Relaxed structures: R-3m LiCoO2(0001) on P63/mmc MoTe2(0001)

12 cells of LiCoO2(0001) on 7 of MoTe2(0001), with [10-10] along [5-4-10]; the film is strained by −3.4% and −3.4% in the plane and +2.0% along its normal. The learned potential PET-MAD placed the film on the substrate, for up to three pairs of terminations. DFT then relaxed up to 6 Å on each side of the interface, with the rest of the substrate held and the rest of the film rigid, and the same atoms of each slab alone.

The interface (48 Co, 48 Li, 28 Mo, 96 O and 56 Te atoms), relaxed in r2SCAN+rVV10:
276
Lattice="-1.7729 9.2123 0 -7.0916 -6.1415 0 0 0 60.48" pbc="T T F"
Te -7.097 -2.047 7.386
Te -3.551 -2.047 7.386
Te -5.324 1.024 7.386
Te -1.778 1.024 7.386
Te -7.097 4.094 7.386
Te -3.551 4.094 7.386
Te -1.778 7.165 7.386
Mo -7.099 -4.094 9.176
Mo -5.326 -1.023 9.176
Mo -1.78 -1.023 9.176
Mo -7.099 2.048 9.176
Mo -3.553 2.048 9.176
Mo -5.326 5.119 9.176
Mo -1.78 5.119 9.176
Te -7.098 -2.047 10.969
Te -3.552 -2.047 10.969
Te -5.325 1.023 10.969
Te -1.779 1.023 10.969
Te -7.098 4.094 10.969
Te -3.552 4.094 10.969
Te -1.779 7.165 10.969
Te -7.092 -4.094 14.447
Te -5.319 -1.024 14.447
Te -1.773 -1.024 14.447
Te -7.092 2.047 14.447
Te -3.546 2.047 14.447
Te -5.319 5.118 14.447
Te -1.773 5.118 14.447
Mo -7.092 -2.047 16.242
Mo -3.546 -2.047 16.242
Mo -5.319 1.024 16.242
Mo -1.773 1.024 16.242
Mo -7.092 4.094 16.242
Mo -3.546 4.094 16.242
Mo -1.773 7.165 16.242
Te -7.092 -4.094 18.038
Te -5.319 -1.024 18.038
Te -1.773 -1.024 18.038
Te -7.092 2.047 18.038
Te -3.546 2.047 18.038
Te -5.319 5.118 18.038
Te -1.773 5.118 18.038
Te -7.092 -2.047 21.567
Te -3.546 -2.047 21.567
Te -5.319 1.024 21.567
Te -1.773 1.024 21.567
Te -7.092 4.094 21.567
Te -3.546 4.094 21.567
Te -1.773 7.165 21.567
Mo -7.092 -4.094 23.362
Mo -5.319 -1.024 23.362
Mo -1.773 -1.024 23.362
Mo -7.092 2.047 23.362
Mo -3.546 2.047 23.362
Mo -5.319 5.118 23.362
Mo -1.773 5.118 23.362
Te -7.092 -2.047 25.158
Te -3.546 -2.047 25.158
Te -5.319 1.024 25.158
Te -1.773 1.024 25.158
Te -7.092 4.094 25.158
Te -3.546 4.094 25.158
Te -1.773 7.165 25.158
Te -7.083 -4.073 28.638
Te -5.309 -0.997 28.628
Te -1.756 -1.004 28.645
Te -7.077 2.064 28.621
Te -3.534 2.072 28.617
Te -5.303 5.137 28.635
Te -1.76 5.139 28.613
Mo -7.095 -2.01 30.42
Mo -3.545 -2.025 30.428
Mo -5.302 1.058 30.42
Mo -1.784 1.058 30.428
Mo -7.077 4.096 30.425
Mo -3.513 4.108 30.422
Mo -1.737 7.162 30.427
Te -7.078 -4.073 32.189
Te -5.315 -0.99 32.205
Te -1.749 -1.01 32.185
Te -7.075 2.064 32.226
Te -3.541 2.081 32.237
Te -5.303 5.131 32.19
Te -1.762 5.137 32.245
Li -7.289 -3.104 34.883
Li -6.392 -0.542 34.883
Li -1.091 0.485 34.859
Li -5.516 2.024 34.866
Li -4.633 4.59 34.891
Li -3.75 7.152 34.883
O -5.836 -3.595 35.933
O -7.58 -1.563 35.887
O -4.949 -1.039 35.945
O -2.269 -0.533 35.9
O -6.693 0.995 35.889
O -4.069 1.518 35.937
O -1.384 2.02 35.889
O -8.501 3.056 35.924
O -5.811 3.558 35.887
O -3.18 4.08 35.929
O -4.924 6.123 35.897
O -2.294 6.639 35.928
Co -3.469 -1.551 36.94
Co -7.901 -0.018 36.926
Co -2.585 1.007 36.934
Co -7.016 2.542 36.924
Co -1.697 3.565 36.927
Co -6.129 5.102 36.93
Co -7.003 -4.629 36.957
Co -6.115 -2.07 36.965
Co -5.23 0.49 36.967
Co -4.344 3.05 36.96
Co -3.455 5.61 36.961
Co -2.57 8.168 36.96
O -7.317 -3.089 38.015
O -4.635 -2.585 38.007
O -6.431 -0.528 38.019
O -3.748 -0.021 38.01
O -1.108 0.496 38.016
O -8.178 1.512 37.996
O -5.544 2.035 38.016
O -2.862 2.54 38.002
O -7.295 4.07 37.996
O -4.654 4.591 38.016
O -1.973 5.095 37.998
O -3.764 7.149 38.02
Li -5.83 -3.602 39.304
Li -7.599 -1.555 39.298
Li -4.944 -1.042 39.307
Li -2.279 -0.531 39.301
Li -6.713 1.004 39.298
Li -4.057 1.518 39.305
Li -1.394 2.028 39.298
Li -8.49 3.053 39.302
Li -5.826 3.563 39.298
Li -3.17 4.077 39.303
Li -4.938 6.121 39.3
Li -2.283 6.635 39.303
O -7.01 -4.625 40.614
O -6.123 -2.066 40.614
O -3.464 -1.554 40.614
O -7.896 -0.019 40.614
O -5.237 0.493 40.614
O -2.578 1.005 40.614
O -7.01 2.54 40.614
O -4.35 3.052 40.614
O -1.691 3.564 40.614
O -6.123 5.099 40.614
O -3.464 5.611 40.614
O -2.578 8.17 40.614
Co -7.305 -3.09 41.672
Co -4.645 -2.578 41.672
Co -6.418 -0.531 41.672
Co -3.759 -0.019 41.672
Co -1.099 0.493 41.672
Co -8.191 1.516 41.672
Co -5.532 2.028 41.672
Co -2.872 2.54 41.672
Co -7.305 4.075 41.672
Co -4.645 4.587 41.672
Co -1.986 5.099 41.672
Co -3.759 7.146 41.672
O -5.827 -3.601 42.732
O -7.6 -1.554 42.732
O -4.941 -1.042 42.732
O -2.282 -0.531 42.732
O -6.714 1.005 42.732
O -4.054 1.517 42.732
O -1.395 2.028 42.732
O -8.487 3.052 42.732
O -5.827 3.564 42.732
O -3.168 4.076 42.732
O -4.941 6.123 42.732
O -2.282 6.635 42.732
Li -7.009 -4.625 44.028
Li -6.123 -2.066 44.028
Li -3.464 -1.555 44.028
Li -7.896 -0.019 44.028
Li -5.237 0.493 44.028
Li -2.577 1.004 44.028
Li -7.009 2.54 44.028
Li -4.35 3.052 44.028
Li -1.691 3.563 44.028
Li -6.123 5.099 44.028
Li -3.464 5.611 44.028
Li -2.577 8.17 44.028
O -7.305 -3.09 45.325
O -4.646 -2.578 45.325
O -6.419 -0.531 45.325
O -3.759 -0.019 45.325
O -1.1 0.493 45.325
O -8.192 1.517 45.325
O -5.532 2.028 45.325
O -2.873 2.54 45.325
O -7.305 4.076 45.325
O -4.646 4.588 45.325
O -1.987 5.099 45.325
O -3.759 7.146 45.325
Co -5.827 -3.602 46.384
Co -7.6 -1.555 46.384
Co -4.941 -1.043 46.384
Co -2.281 -0.531 46.384
Co -6.714 1.004 46.384
Co -4.054 1.516 46.384
Co -1.395 2.028 46.384
Co -8.486 3.052 46.384
Co -5.827 3.563 46.384
Co -3.168 4.075 46.384
Co -4.941 6.122 46.384
Co -2.281 6.634 46.384
O -7.009 -4.625 47.443
O -6.123 -2.066 47.443
O -3.463 -1.554 47.443
O -7.896 -0.019 47.443
O -5.236 0.493 47.443
O -2.577 1.005 47.443
O -7.009 2.54 47.443
O -4.35 3.052 47.443
O -1.69 3.564 47.443
O -6.123 5.099 47.443
O -3.464 5.611 47.443
O -2.577 8.17 47.443
Li -7.307 -3.093 48.759
Li -4.643 -2.581 48.753
Li -6.42 -0.534 48.759
Li -3.757 -0.022 48.753
Li -1.101 0.49 48.759
Li -8.189 1.514 48.753
Li -5.534 2.025 48.759
Li -2.87 2.537 48.753
Li -7.303 4.073 48.753
Li -4.647 4.584 48.759
Li -1.984 5.096 48.753
Li -3.761 7.143 48.759
O -5.84 -3.597 50.07
O -7.588 -1.56 50.054
O -4.954 -1.038 50.07
O -2.269 -0.536 50.054
O -6.701 0.999 50.054
O -4.068 1.521 50.07
O -1.382 2.023 50.054
O -8.5 3.056 50.07
O -5.815 3.558 50.054
O -3.181 4.08 50.07
O -4.928 6.117 50.054
O -2.295 6.639 50.07
Co -7.002 -4.628 51.134
Co -6.115 -2.069 51.134
Co -3.469 -1.553 51.098
Co -7.901 -0.018 51.098
Co -5.229 0.49 51.134
Co -2.583 1.006 51.098
Co -7.015 2.541 51.098
Co -4.342 3.049 51.134
Co -1.696 3.565 51.098
Co -6.128 5.1 51.098
Co -3.456 5.608 51.134
Co -2.569 8.167 51.134
O -4.639 -2.581 52.139
O -3.752 -0.022 52.139
O -8.185 1.513 52.139
O -2.866 2.537 52.139
O -7.298 4.072 52.139
O -1.979 5.096 52.139
O -7.314 -3.087 52.187
O -6.428 -0.528 52.187
O -1.109 0.496 52.187
O -5.541 2.031 52.187
O -4.655 4.59 52.187
O -3.768 7.149 52.187
Li -7.636 -1.543 53.101
Li -2.317 -0.519 53.101
Li -6.75 1.016 53.101
Li -1.431 2.04 53.101
Li -5.863 3.575 53.101
Li -4.977 6.134 53.101

The strained slab of R-3m LiCoO2(0001) alone (48 Co, 48 Li and 96 O atoms), relaxed in r2SCAN+rVV10:
192
Lattice="-1.7729 9.2123 0 -7.0916 -6.1415 0 0 0 32" pbc="T T F"
Li -7.287 -3.094 6.92
Li -6.4 -0.535 6.919
Li -1.082 0.488 6.92
Li -5.514 2.023 6.919
Li -4.627 4.582 6.92
Li -3.741 7.142 6.919
O -7.589 -1.557 7.845
O -2.271 -0.533 7.845
O -6.703 1.002 7.845
O -1.384 2.026 7.845
O -5.816 3.561 7.845
O -4.93 6.12 7.845
O -5.835 -3.598 7.89
O -4.948 -1.039 7.89
O -4.062 1.52 7.889
O -8.494 3.056 7.89
O -3.175 4.08 7.89
O -2.289 6.638 7.889
Co -7.002 -4.626 8.931
Co -6.115 -2.067 8.931
Co -3.472 -1.55 8.902
Co -7.904 -0.015 8.902
Co -5.229 0.492 8.931
Co -2.585 1.009 8.902
Co -7.018 2.544 8.902
Co -4.342 3.05 8.931
Co -1.699 3.568 8.902
Co -6.131 5.103 8.902
Co -3.456 5.61 8.931
Co -2.569 8.168 8.931
O -7.315 -3.085 9.982
O -4.635 -2.58 9.967
O -6.429 -0.526 9.982
O -3.749 -0.021 9.967
O -1.11 0.498 9.982
O -8.181 1.514 9.967
O -5.542 2.033 9.982
O -2.862 2.538 9.967
O -7.295 4.073 9.967
O -4.656 4.592 9.982
O -1.976 5.097 9.967
O -3.769 7.151 9.982
Li -5.833 -3.597 11.285
Li -7.599 -1.553 11.277
Li -4.946 -1.039 11.284
Li -2.28 -0.529 11.277
Li -6.712 1.006 11.277
Li -4.061 1.52 11.285
Li -1.393 2.029 11.277
Li -8.492 3.055 11.285
Li -5.825 3.565 11.277
Li -3.173 4.079 11.285
Li -4.939 6.124 11.277
Li -2.287 6.638 11.285
O -7.013 -4.622 12.585
O -6.126 -2.063 12.585
O -3.467 -1.551 12.585
O -7.899 -0.016 12.585
O -5.24 0.496 12.585
O -2.58 1.008 12.585
O -7.013 2.543 12.585
O -4.353 3.055 12.585
O -1.694 3.567 12.585
O -6.126 5.102 12.585
O -3.467 5.614 12.585
O -2.58 8.173 12.585
Co -7.308 -3.087 13.643
Co -4.648 -2.575 13.643
Co -6.421 -0.528 13.643
Co -3.762 -0.016 13.643
Co -1.102 0.496 13.643
Co -8.194 1.519 13.643
Co -5.535 2.031 13.643
Co -2.875 2.543 13.643
Co -7.308 4.078 13.643
Co -4.648 4.59 13.643
Co -1.989 5.102 13.643
Co -3.762 7.149 13.643
O -5.83 -3.598 14.703
O -7.603 -1.551 14.703
O -4.944 -1.039 14.703
O -2.284 -0.528 14.703
O -6.717 1.008 14.703
O -4.057 1.52 14.703
O -1.398 2.031 14.703
O -8.49 3.055 14.703
O -5.83 3.567 14.703
O -3.171 4.079 14.703
O -4.944 6.126 14.703
O -2.284 6.638 14.703
Li -7.012 -4.622 15.999
Li -6.126 -2.063 15.999
Li -3.467 -1.552 15.999
Li -7.899 -0.016 15.999
Li -5.239 0.496 15.999
Li -2.58 1.007 15.999
Li -7.012 2.543 15.999
Li -4.353 3.055 15.999
Li -1.694 3.566 15.999
Li -6.126 5.102 15.999
Li -3.467 5.614 15.999
Li -2.58 8.173 15.999
O -7.308 -3.087 17.296
O -4.649 -2.575 17.296
O -6.422 -0.528 17.296
O -3.762 -0.016 17.296
O -1.103 0.496 17.296
O -8.195 1.52 17.296
O -5.535 2.031 17.296
O -2.876 2.543 17.296
O -7.308 4.079 17.296
O -4.649 4.59 17.296
O -1.99 5.102 17.296
O -3.762 7.149 17.296
Co -5.83 -3.599 18.355
Co -7.603 -1.552 18.355
Co -4.944 -1.04 18.355
Co -2.284 -0.528 18.355
Co -6.717 1.007 18.355
Co -4.057 1.519 18.355
Co -1.398 2.031 18.355
Co -8.49 3.055 18.355
Co -5.83 3.566 18.355
Co -3.171 4.078 18.355
Co -4.944 6.125 18.355
Co -2.284 6.637 18.355
O -7.012 -4.622 19.414
O -6.126 -2.063 19.414
O -3.466 -1.551 19.414
O -7.899 -0.016 19.414
O -5.239 0.496 19.414
O -2.58 1.008 19.414
O -7.012 2.543 19.414
O -4.353 3.055 19.414
O -1.694 3.567 19.414
O -6.126 5.102 19.414
O -3.466 5.614 19.414
O -2.58 8.173 19.414
Li -7.31 -3.09 20.73
Li -4.646 -2.578 20.724
Li -6.423 -0.531 20.73
Li -3.76 -0.019 20.724
Li -1.104 0.493 20.73
Li -8.192 1.517 20.724
Li -5.537 2.028 20.73
Li -2.874 2.54 20.724
Li -7.306 4.076 20.724
Li -4.65 4.587 20.73
Li -1.987 5.099 20.724
Li -3.764 7.146 20.73
O -5.843 -3.594 22.041
O -7.591 -1.557 22.025
O -4.957 -1.035 22.041
O -2.272 -0.533 22.025
O -6.704 1.002 22.025
O -4.071 1.524 22.041
O -1.385 2.026 22.025
O -8.503 3.059 22.041
O -5.818 3.561 22.025
O -3.184 4.083 22.041
O -4.931 6.12 22.025
O -2.298 6.642 22.041
Co -7.005 -4.625 23.105
Co -6.118 -2.066 23.105
Co -3.472 -1.55 23.069
Co -7.904 -0.015 23.069
Co -5.232 0.493 23.105
Co -2.586 1.009 23.069
Co -7.018 2.544 23.069
Co -4.345 3.052 23.105
Co -1.699 3.568 23.069
Co -6.131 5.103 23.069
Co -3.459 5.611 23.105
Co -2.572 8.17 23.105
O -4.642 -2.578 24.11
O -3.755 -0.019 24.11
O -8.188 1.516 24.11
O -2.869 2.54 24.11
O -7.301 4.075 24.11
O -1.982 5.099 24.11
O -7.317 -3.084 24.158
O -6.431 -0.525 24.158
O -1.112 0.499 24.158
O -5.544 2.034 24.158
O -4.658 4.593 24.158
O -3.771 7.152 24.158
Li -7.639 -1.54 25.072
Li -2.32 -0.516 25.072
Li -6.753 1.019 25.072
Li -1.434 2.043 25.072
Li -5.866 3.578 25.072
Li -4.98 6.137 25.072
